Relaxed structures from a DFT study of Be on In's site at the P core of the 90° Shockley partial in InP (F-43m)

They can include metastable forms and reference structures, such as a clean host or a free molecule. Learned potentials proposed many of the starting structures, and made any amorphous part.

The defect in the dipole's cell (BeIn287P288, charge -1), relaxed in r2SCAN:
576
Lattice="20.4103 -20.5032 0.021 22.9027 20.5032 -0.0398 0 0 16.707" pbc="T T T"
P 21.216 -17.522 0.023
In 23.612 -16.664 0.02
P 16.278 -14.102 0.024
P 23.509 -14.103 0.011
In 18.695 -13.246 0.02
P 11.426 -10.708 0.043
P 18.673 -10.682 0.012
In 13.843 -9.815 0.013
In 21.087 -9.827 0.006
P 21.134 -7.265 0.002
In 8.951 -6.375 0.025
In 16.332 -6.401 0.001
In 30.69 -6.449 0.01
P 37.66 -3.895 0.011
P 8.849 -3.818 0.024
In 3.948 -2.977 0.021
In 18.929 -2.986 -0.005
In 1.069 0.422 0.04
In 8.183 0.402 0.044
P 36.885 2.9 0.004
In 39.282 3.836 -0.005
In 17.38 3.905 -0.01
P 31.896 6.343 0.045
P 17.443 6.448 -0.002
P 24.602 6.424 -0.011
In 34.336 7.196 0.039
In 19.833 7.293 -0.011
In 27.025 7.265 -0.002
P 19.838 9.843 -0.004
P 27.053 9.827 -0.004
In 15.041 10.632 0.021
In 22.23 10.713 -0.007
In 29.475 10.68 0.014
P 29.438 13.243 -0.007
P 22.167 13.272 -0.002
In 17.374 14.065 -0.006
In 24.575 14.115 -0.012
P 24.436 16.67 -0.017
In 19.611 17.511 -0.011
P 3.506 -0.44 0.087
In 31.898 3.761 0.114
P 15 13.176 0.07
In 33.144 -3.108 0.237
In 14.546 0.593 0.196
P 33.849 -0.659 0.786
In 12.056 0.593 1.465
P 35.807 -0.502 1.823
P 12.752 -3.725 1.933
In 12.672 -6.305 2.037
P 30.018 -0.507 1.992
In 25.397 0.445 1.982
P 11.429 3.038 2.015
In 6.757 3.894 2.037
In 13.79 3.943 2.045
In 9.067 7.279 2.028
P 17.623 -17.49 2.117
In 20.03 -16.651 2.112
P 19.913 -14.095 2.104
P 27.084 -14.062 2.069
In 15.023 -13.296 2.12
In 22.318 -13.243 2.099
P 15.035 -10.708 2.105
P 22.284 -10.685 2.092
P 29.449 -10.683 2.072
In 31.859 -9.898 2.079
In 10.223 -9.78 2.126
In 17.459 -9.836 2.103
In 24.683 -9.824 2.088
P 31.844 -7.362 2.08
P 17.515 -7.265 2.103
P 24.716 -7.268 2.083
P 10.232 -7.19 2.111
In 19.94 -6.408 2.093
In 27.116 -6.426 2.078
P 27.217 -3.869 2.065
P 5.216 -3.816 2.117
P 20.098 -3.845 2.094
In 22.523 -2.966 2.074
In 29.614 -3.045 2.076
In 36.46 -2.972 2.077
In 7.641 -2.918 2.15
In 15.279 -2.931 2.06
P 15.908 -0.443 2.116
P 22.952 -0.426 2.051
In 4.775 0.428 2.142
In 18.28 0.427 2.103
In 40.753 0.459 2.122
P 4.394 2.976 2.081
P 18.51 2.985 2.078
P 25.716 2.994 2.054
In 28.177 3.818 2.064
In 20.902 3.86 2.076
P 35.534 6.21 2.11
P 21.006 6.418 2.079
P 28.249 6.388 2.079
P 13.843 6.477 2.077
In 30.688 7.227 2.135
In 16.247 7.271 2.087
In 23.406 7.288 2.079
P 16.244 9.815 2.106
P 23.433 9.848 2.08
P 30.709 9.812 2.1
In 18.632 10.681 2.085
In 25.846 10.703 2.082
P 18.574 13.231 2.082
P 25.806 13.264 2.077
In 20.95 14.128 2.09
In 28.224 14.127 2.083
P 20.798 16.686 2.099
In 23.193 17.529 2.068
P 22.777 20.071 2.083
In 34.224 -6.521 2.201
P 33.061 2.85 2.248
In 35.623 3.557 2.165
P 7.232 -0.379 2.261
P 34.159 -3.993 2.36
In 32.35 0.383 2.573
P 12.32 -0.422 3.857
In 28.838 0.428 4.035
P 30.642 -4.068 4.148
P 37.662 -3.867 4.146
In 11.643 -2.887 4.092
P 26.449 -0.438 4.125
P 14.927 2.973 4.118
P 7.879 3.104 4.148
In 10.269 3.938 4.114
In 24.511 3.861 4.146
P 10.26 6.481 4.118
P 21.232 -17.514 4.198
In 23.63 -16.661 4.194
P 16.276 -14.127 4.2
P 23.51 -14.105 4.186
In 18.691 -13.261 4.192
In 25.904 -13.251 4.175
P 11.427 -10.706 4.202
P 18.675 -10.696 4.186
P 25.856 -10.698 4.174
In 28.253 -9.871 4.165
In 13.835 -9.779 4.18
In 21.087 -9.835 4.18
P 21.138 -7.274 4.176
P 28.25 -7.33 4.167
P 13.86 -7.192 4.158
In 30.663 -6.589 4.174
In 16.309 -6.37 4.186
In 23.542 -6.403 4.169
In 9.03 -6.244 4.2
P 16.431 -3.805 4.191
P 23.685 -3.846 4.162
P 9.064 -3.636 4.207
In 3.928 -2.988 4.194
In 18.898 -2.965 4.175
In 26.091 -2.985 4.153
In 39.976 -2.877 4.183
P 3.528 -0.445 4.186
P 19.364 -0.433 4.23
P 39.413 -0.334 4.154
In 1.12 0.435 4.163
In 14.717 0.399 4.193
In 21.794 0.44 4.168
P 36.938 2.712 4.229
P 29.37 2.946 4.175
P 22.091 2.992 4.158
In 17.314 3.835 4.158
In 39.264 3.808 4.167
P 31.892 6.333 4.241
P 17.41 6.394 4.173
P 24.618 6.424 4.159
In 34.333 7.201 4.167
In 12.656 7.293 4.164
In 19.803 7.261 4.166
In 27.04 7.281 4.162
P 12.643 9.832 4.166
P 19.824 9.817 4.168
P 27.08 9.851 4.165
In 15.05 10.63 4.201
In 22.218 10.692 4.167
In 29.505 10.728 4.178
P 15.023 13.168 4.245
P 22.164 13.249 4.163
P 29.507 13.311 4.165
In 17.38 14.089 4.164
In 24.568 14.103 4.161
P 24.426 16.657 4.15
In 31.88 3.747 4.325
In 32.935 -3.122 4.438
In 8.356 0.585 4.389
Be 37.436 0.6 4.526
P 32.288 -0.631 5.073
In 10.843 0.585 5.655
P 30.215 -0.628 5.927
P 36.278 -0.387 6.005
P 27.201 -3.889 6.25
In 29.598 -3.117 6.221
In 36.535 -2.945 6.223
In 40.824 0.441 6.168
In 25.358 0.464 6.236
P 11.435 3.035 6.177
P 18.488 2.98 6.25
P 25.696 3.008 6.246
In 20.893 3.847 6.242
In 35.711 3.795 6.246
In 13.824 3.858 6.221
In 28.14 3.856 6.233
P 13.838 6.416 6.234
In 9.072 7.282 6.219
In 23.405 7.275 6.245
P 18.58 13.223 6.243
P 25.797 13.247 6.246
In 20.956 14.124 6.241
In 28.214 14.105 6.246
P 20.808 16.683 6.217
In 23.204 17.531 6.235
P 22.853 20.081 6.216
P 17.625 -17.505 6.294
In 20.031 -16.655 6.289
P 19.911 -14.097 6.283
P 27.088 -14.064 6.277
In 15.076 -13.23 6.28
In 22.316 -13.247 6.276
P 15.055 -10.661 6.266
P 22.281 -10.688 6.271
P 29.459 -10.673 6.256
In 31.863 -9.86 6.279
In 10.224 -9.782 6.285
In 17.479 -9.818 6.27
In 24.68 -9.826 6.259
P 17.529 -7.257 6.26
P 24.71 -7.271 6.259
P 31.861 -7.318 6.284
P 10.232 -7.191 6.285
In 34.252 -6.482 6.345
In 19.952 -6.404 6.262
In 27.114 -6.444 6.256
In 12.67 -6.305 6.269
P 5.196 -3.845 6.272
P 20.104 -3.848 6.253
P 12.74 -3.72 6.274
In 22.527 -2.973 6.252
In 7.608 -2.924 6.272
In 15.246 -2.914 6.301
P 6.988 -0.435 6.323
P 22.952 -0.434 6.256
In 4.618 0.424 6.308
In 18.122 0.434 6.303
P 4.386 2.984 6.269
In 6.76 3.888 6.264
P 21.001 6.408 6.251
P 28.239 6.416 6.258
P 35.575 6.367 6.259
In 16.232 7.254 6.263
In 30.676 7.256 6.301
P 16.241 9.803 6.285
P 23.431 9.836 6.251
P 30.704 9.832 6.272
In 18.63 10.671 6.253
In 25.844 10.687 6.252
P 34.225 -3.933 6.444
P 15.661 -0.377 6.416
P 33.257 2.939 6.413
In 33.955 0.467 6.71
P 10.572 -0.439 8.032
P 26.648 -0.428 8.245
In 29.141 0.437 8.161
In 37.373 0.395 8.171
In 25.899 -13.2 8.35
P 25.877 -10.65 8.349
In 28.281 -9.817 8.341
P 28.308 -7.262 8.345
P 13.893 -7.234 8.335
In 23.547 -6.396 8.349
P 30.794 -3.862 8.342
P 37.683 -3.899 8.314
P 16.483 -3.843 8.347
P 23.696 -3.834 8.341
In 18.927 -2.984 8.348
In 26.105 -2.956 8.328
In 11.267 -2.907 8.265
P 19.364 -0.45 8.341
P 39.765 -0.443 8.314
In 21.767 0.447 8.323
P 7.936 2.98 8.329
P 22.075 2.996 8.336
P 29.406 2.978 8.297
P 15.005 3.106 8.332
In 10.296 3.893 8.276
In 17.38 3.905 8.343
In 24.493 3.871 8.331
In 39.302 3.85 8.347
P 10.258 6.441 8.3
P 17.444 6.448 8.349
P 24.601 6.427 8.342
In 34.322 7.228 8.344
In 12.659 7.252 8.32
In 19.833 7.294 8.34
In 27.025 7.268 8.349
P 12.651 9.795 8.33
P 19.838 9.846 8.344
P 27.053 9.83 8.348
In 22.233 10.708 8.338
P 29.438 13.245 8.345
P 22.172 13.266 8.331
In 17.386 14.058 8.329
In 24.58 14.111 8.336
P 24.445 16.666 8.322
In 19.636 17.506 8.333
P 21.228 -17.518 8.379
In 23.622 -16.658 8.376
P 16.285 -14.091 8.377
P 23.516 -14.097 8.364
In 18.704 -13.238 8.372
P 11.422 -10.685 8.381
P 18.677 -10.675 8.365
In 13.844 -9.806 8.36
In 21.091 -9.822 8.359
P 21.138 -7.26 8.356
In 8.951 -6.373 8.376
In 16.333 -6.398 8.353
In 30.709 -6.427 8.361
P 8.849 -3.817 8.376
In 3.956 -2.979 8.369
P 3.533 -0.44 8.434
In 1.109 0.43 8.377
In 8.182 0.403 8.396
P 36.894 2.932 8.37
In 31.895 3.767 8.442
P 31.892 6.351 8.388
In 15.042 10.642 8.371
In 29.475 10.681 8.362
P 15.005 13.19 8.419
In 14.546 0.593 8.548
In 33.198 -3.067 8.6
P 33.957 -0.597 9.182
In 12.056 0.593 9.817
P 36.003 -0.624 10.085
P 12.751 -3.722 10.287
P 30.046 -0.498 10.331
In 25.393 0.45 10.33
P 27.085 -14.061 10.423
P 22.288 -10.683 10.445
P 29.45 -10.681 10.425
In 31.861 -9.899 10.432
In 24.687 -9.82 10.441
P 31.845 -7.362 10.432
P 24.721 -7.264 10.435
In 19.943 -6.403 10.445
In 27.122 -6.42 10.428
In 12.671 -6.302 10.39
P 27.228 -3.861 10.414
P 20.098 -3.841 10.447
In 36.517 -3.134 10.432
In 22.523 -2.963 10.425
In 29.628 -3.04 10.423
In 15.278 -2.929 10.413
P 22.95 -0.423 10.403
In 40.852 0.452 10.426
P 4.396 2.976 10.438
P 11.429 3.038 10.367
P 18.511 2.986 10.431
P 25.715 2.998 10.406
In 35.558 3.717 10.442
In 28.175 3.824 10.412
In 6.758 3.894 10.392
In 13.79 3.942 10.398
In 20.902 3.863 10.43
P 35.513 6.315 10.435
P 21.005 6.421 10.432
P 28.249 6.393 10.431
P 13.843 6.476 10.429
In 9.068 7.28 10.382
In 16.247 7.269 10.437
In 23.407 7.289 10.433
P 23.433 9.849 10.432
In 18.632 10.678 10.435
In 25.846 10.702 10.436
P 18.576 13.229 10.43
P 25.805 13.263 10.43
In 20.965 14.094 10.43
In 28.224 14.125 10.437
P 20.832 16.647 10.423
In 23.218 17.514 10.416
P 22.845 20.061 10.423
P 17.632 -17.503 10.469
In 20.04 -16.648 10.467
P 19.917 -14.092 10.458
In 15.034 -13.269 10.465
In 22.322 -13.241 10.452
P 15.038 -10.688 10.457
In 10.22 -9.774 10.475
In 17.464 -9.825 10.455
P 17.517 -7.257 10.456
P 10.231 -7.185 10.463
P 5.216 -3.818 10.471
In 7.642 -2.921 10.504
P 15.906 -0.442 10.47
In 4.78 0.428 10.502
In 18.279 0.428 10.457
In 30.687 7.234 10.481
P 16.244 9.814 10.454
P 30.708 9.817 10.452
In 34.225 -6.531 10.555
P 7.235 -0.381 10.616
P 33.043 2.882 10.592
P 34.165 -3.994 10.724
In 32.362 0.408 10.939
P 12.317 -0.421 12.211
In 11.642 -2.888 12.447
P 39.562 -0.434 12.438
In 28.835 0.428 12.369
In 37.083 0.425 12.355
P 16.278 -14.106 12.548
P 23.508 -14.108 12.541
In 25.902 -13.254 12.529
In 18.698 -13.25 12.544
P 18.677 -10.688 12.538
P 25.853 -10.701 12.527
In 28.25 -9.875 12.518
In 13.836 -9.772 12.536
In 21.09 -9.832 12.533
P 21.139 -7.272 12.528
P 28.245 -7.334 12.519
P 13.86 -7.186 12.512
In 30.658 -6.598 12.527
In 16.31 -6.366 12.54
In 23.543 -6.402 12.52
P 30.638 -4.077 12.495
P 37.691 -3.898 12.544
P 16.431 -3.802 12.545
P 23.684 -3.845 12.511
In 18.898 -2.963 12.529
In 26.09 -2.984 12.499
P 3.531 -0.448 12.546
P 26.447 -0.437 12.469
In 1.124 0.432 12.536
In 14.715 0.399 12.547
In 21.794 0.442 12.522
P 29.362 2.947 12.525
P 14.926 2.972 12.471
P 22.092 2.994 12.511
P 36.851 2.969 12.519
P 7.878 3.101 12.502
In 17.314 3.835 12.511
In 39.289 3.835 12.506
In 10.269 3.934 12.467
In 24.512 3.863 12.501
P 17.409 6.394 12.526
P 24.619 6.427 12.514
P 10.258 6.476 12.472
In 34.317 7.228 12.532
In 12.655 7.286 12.517
In 19.802 7.262 12.52
In 27.042 7.281 12.518
P 12.641 9.825 12.519
P 19.821 9.819 12.523
P 27.08 9.852 12.521
In 22.219 10.686 12.523
In 29.506 10.728 12.534
P 22.165 13.242 12.522
P 29.506 13.311 12.521
In 17.389 14.053 12.53
In 24.568 14.098 12.518
P 24.428 16.652 12.512
In 19.627 17.529 12.5
P 21.231 -17.519 12.555
In 23.629 -16.663 12.551
P 11.424 -10.687 12.559
In 9.031 -6.248 12.559
P 9.062 -3.639 12.564
In 3.931 -2.991 12.552
P 19.364 -0.431 12.584
P 31.884 6.347 12.595
In 15.049 10.616 12.551
P 15.023 13.152 12.596
In 8.352 0.581 12.748
In 31.86 3.766 12.676
In 32.929 -3.134 12.807
P 32.248 -0.643 13.411
In 10.841 0.583 14.011
P 30.18 -0.64 14.27
P 36.116 -0.502 14.486
P 11.435 3.032 14.531
P 17.599 -17.517 14.638
In 20.015 -16.666 14.64
P 19.901 -14.106 14.636
P 27.082 -14.071 14.631
In 22.309 -13.255 14.63
In 15.074 -13.232 14.64
P 15.053 -10.662 14.621
P 22.275 -10.695 14.624
P 29.447 -10.687 14.609
In 31.851 -9.883 14.633
In 17.478 -9.818 14.625
In 24.673 -9.832 14.612
P 17.528 -7.257 14.614
P 24.702 -7.278 14.612
P 31.838 -7.346 14.639
P 10.233 -7.196 14.644
In 27.105 -6.452 14.609
In 19.952 -6.405 14.615
In 12.671 -6.307 14.626
P 27.183 -3.898 14.598
P 5.193 -3.846 14.632
P 20.104 -3.848 14.605
P 12.74 -3.721 14.629
In 29.578 -3.133 14.566
In 22.527 -2.974 14.603
In 36.494 -3.042 14.621
In 7.606 -2.926 14.63
P 22.954 -0.435 14.607
In 40.783 0.43 14.553
In 25.36 0.463 14.586
P 4.383 2.979 14.625
P 18.487 2.98 14.604
P 25.697 3.007 14.6
In 20.893 3.847 14.596
In 6.757 3.881 14.618
In 13.824 3.856 14.575
In 28.142 3.852 14.593
P 13.837 6.413 14.588
P 21 6.409 14.605
P 28.241 6.413 14.615
P 35.561 6.389 14.623
In 16.231 7.249 14.616
In 9.066 7.27 14.573
In 23.404 7.276 14.602
P 16.239 9.798 14.64
P 23.428 9.837 14.611
P 30.705 9.832 14.631
In 18.628 10.665 14.614
In 25.843 10.686 14.609
P 18.578 13.216 14.619
P 25.795 13.247 14.606
In 20.959 14.106 14.608
In 28.212 14.104 14.604
P 20.816 16.662 14.599
In 23.205 17.527 14.597
P 22.825 20.076 14.574
In 10.227 -9.789 14.655
In 34.231 -6.537 14.699
In 15.247 -2.914 14.656
P 6.982 -0.437 14.683
In 4.609 0.419 14.674
In 18.122 0.434 14.658
In 35.643 3.826 14.659
In 30.678 7.256 14.667
P 34.181 -4.002 14.803
P 15.661 -0.377 14.77
P 33.219 2.928 14.767
In 33.815 0.438 15.118
P 10.573 -0.44 16.389
In 29.132 0.429 16.524
In 11.268 -2.909 16.62
P 26.641 -0.433 16.597
In 37.27 0.332 16.617
In 10.296 3.891 16.63
In 25.892 -13.208 16.703
P 25.867 -10.659 16.703
In 28.272 -9.83 16.695
P 28.29 -7.277 16.699
P 13.893 -7.241 16.69
In 23.543 -6.4 16.703
P 30.748 -3.891 16.692
P 16.484 -3.846 16.701
P 23.692 -3.838 16.695
In 26.1 -2.961 16.683
P 19.366 -0.451 16.695
P 39.698 -0.445 16.684
In 21.771 0.444 16.677
P 7.936 2.978 16.683
P 22.076 2.994 16.69
P 29.408 2.97 16.657
P 15.005 3.106 16.687
In 24.494 3.868 16.687
P 10.256 6.438 16.654
In 12.657 7.248 16.675
P 12.648 9.789 16.685
